Relaxed surfaces of HfTaCN (R-3m)

Miller indices refer to the conventional cell with roughly a = 3.2 Å, c = 31.1 Å. A slab's termination, or an adsorbate's site, needn't be the most stable one. Unless it was free, the lattice is the bulk crystal's, which may come from another functional.

A (01-18) slab (10 C, 10 Hf, 10 N and 10 Ta atoms), relaxed in r2SCAN:
40
Lattice="3.186 0 0 0 12.7314 0 0 0 24.0976" pbc="T T F"
C 0 3.05 7.473
C 0 6.442 7.463
N 0 9.557 7.491
N 0 12.694 7.48
Hf 1.593 4.787 7.594
Ta 1.593 1.588 7.684
Hf 1.593 11.119 7.653
Ta 1.593 7.904 7.771
C 1.593 1.528 9.742
Hf 0 3.202 9.838
C 1.593 4.822 9.824
Ta 0 6.361 9.775
Hf 0 9.534 9.794
N 1.593 11.1 9.789
Ta 0 12.679 9.818
N 1.593 7.949 9.863
Hf 1.593 1.569 12.049
N 0 6.355 12.039
Hf 1.593 7.935 12.049
Ta 1.593 11.131 12.046
C 0 12.647 12.019
C 0 3.223 12.079
Ta 1.593 4.739 12.051
N 0 9.515 12.058
N 1.593 7.921 14.234
Ta 0 3.191 14.28
N 1.593 4.771 14.309
Hf 0 6.336 14.304
Ta 0 9.509 14.322
C 1.593 11.048 14.274
Hf 0 12.668 14.26
C 1.593 1.611 14.355
Ta 1.593 7.966 16.327
Ta 1.593 1.551 16.413
Hf 1.593 4.751 16.445
Hf 1.593 11.083 16.503
C 0 0.089 16.625
N 0 3.176 16.618
N 0 6.313 16.607
C 0 9.428 16.634

A (0 1 -1 11) slab (12 C, 12 Hf, 12 N and 12 Ta atoms), relaxed in r2SCAN with the first 18 atoms held:
48
Lattice="3.186 0 0 1.593 14.5018 0 0 0 26.6011" pbc="T T F"
Ta 3.186 11.871 11.194
N 1.593 13.456 11.454
Hf 1.593 0.514 11.688
N 3.186 2.073 11.923
Ta 1.593 3.659 12.183
C 3.186 5.174 12.375
Hf 1.593 6.802 12.677
C 3.186 8.431 12.979
Ta 1.593 9.946 13.171
N 3.186 11.531 13.43
Hf 1.593 13.091 13.665
N 1.593 0.149 13.9
Ta 3.186 1.734 14.16
C 1.593 3.249 14.352
Hf 3.186 4.877 14.654
C 1.593 6.506 14.956
Ta 3.186 8.021 15.147
N 1.593 9.606 15.407
N 3.186 3.118 7.619
Hf 1.593 4.414 7.82
N 3.186 6.036 7.941
Ta 1.593 7.544 8.386
C 3.186 9.015 8.392
Hf 1.593 10.663 8.782
C 3.185 12.293 8.896
Ta 1.593 13.668 9.407
N 1.593 0.813 9.459
Hf 3.186 2.314 9.468
N 1.593 3.963 9.913
Ta 3.186 5.603 10.233
C 1.593 7.136 10.422
Hf 3.186 8.743 10.746
C 1.593 10.358 10.995
Hf 3.186 11.158 15.646
N 1.593 12.737 15.823
Ta 3.186 14.298 16.124
C 3.186 1.311 16.332
Hf 1.593 2.93 16.56
C 3.186 4.585 16.942
Ta 1.593 6.194 17.109
N 3.186 7.7 17.465
Hf 1.593 9.249 17.523
N 3.186 10.791 17.91
Ta 1.593 12.442 17.891
C 3.186 13.838 18.403
Hf 3.186 0.952 18.513
C 1.593 2.681 18.924
Ta 3.186 4.068 18.921

A (01-15) slab (20 C, 20 Hf, 20 N and 20 Ta atoms), relaxed in r2SCAN:
80
Lattice="3.186 0 0 0 22.7243 0 0 0 27.6153" pbc="T T F"
Hf 0 14.082 7.706
N 1.593 12.633 7.824
N 0 0.968 7.945
Ta 1.593 22.446 8.304
Ta 0 11.143 8.448
C 0 20.893 8.4
C 1.593 9.662 8.46
Hf 1.593 19.346 8.787
Hf 0 8.081 8.867
C 1.593 6.398 9.042
C 0 17.657 8.97
Ta 1.593 16.294 9.414
Ta 0 5.015 9.519
N 1.593 3.413 9.642
N 0 14.664 9.738
Hf 0 1.95 9.752
Hf 1.593 13.135 10.116
N 1.593 0.238 10.241
N 0 11.579 10.461
Ta 0 21.304 10.684
Ta 1.593 10.02 10.76
C 1.593 19.812 10.914
C 0 8.523 11.028
Hf 0 18.239 11.294
Hf 1.593 6.956 11.361
C 0 5.305 11.557
C 1.593 16.604 11.562
Ta 1.593 3.773 11.923
Ta 0 15.128 11.891
N 0 2.208 12.112
N 1.593 13.554 12.33
Hf 1.593 0.68 12.399
Hf 0 12.005 12.6
N 0 21.871 12.845
N 1.593 10.474 12.997
Ta 1.593 20.247 13.051
Ta 0 8.888 13.203
C 0 18.786 13.508
C 1.593 7.417 13.555
Hf 0 5.779 13.808
Hf 1.593 17.141 13.808
C 1.593 4.14 14.061
C 0 15.495 14.107
Ta 0 2.669 14.412
N 1.593 1.083 14.618
Ta 1.593 14.035 14.565
N 0 12.411 14.77
Hf 0 22.277 15.015
Hf 1.593 10.878 15.216
N 1.593 20.728 15.286
N 0 9.349 15.503
Ta 1.593 7.784 15.693
Ta 0 19.153 15.724
C 0 6.253 16.058
C 1.593 17.677 16.054
Hf 1.593 4.601 16.254
Hf 0 16.042 16.321
C 0 3.034 16.587
C 1.593 14.469 16.701
Ta 1.593 1.537 16.855
Ta 0 12.978 16.932
N 0 22.703 17.154
N 1.593 11.319 17.374
Hf 1.593 21.147 17.499
Hf 0 9.607 17.863
N 0 19.618 17.877
N 1.593 8.144 17.973
Ta 0 6.542 18.097
Ta 1.593 17.988 18.202
C 1.593 5.159 18.573
C 0 16.624 18.645
Hf 0 3.476 18.748
Hf 1.593 14.935 18.828
Ta 0 0.414 19.167
C 1.593 1.895 19.155
C 0 13.389 19.215
Ta 1.593 11.836 19.311
N 0 10.589 19.671
N 1.593 21.648 19.791
Hf 0 20.2 19.91
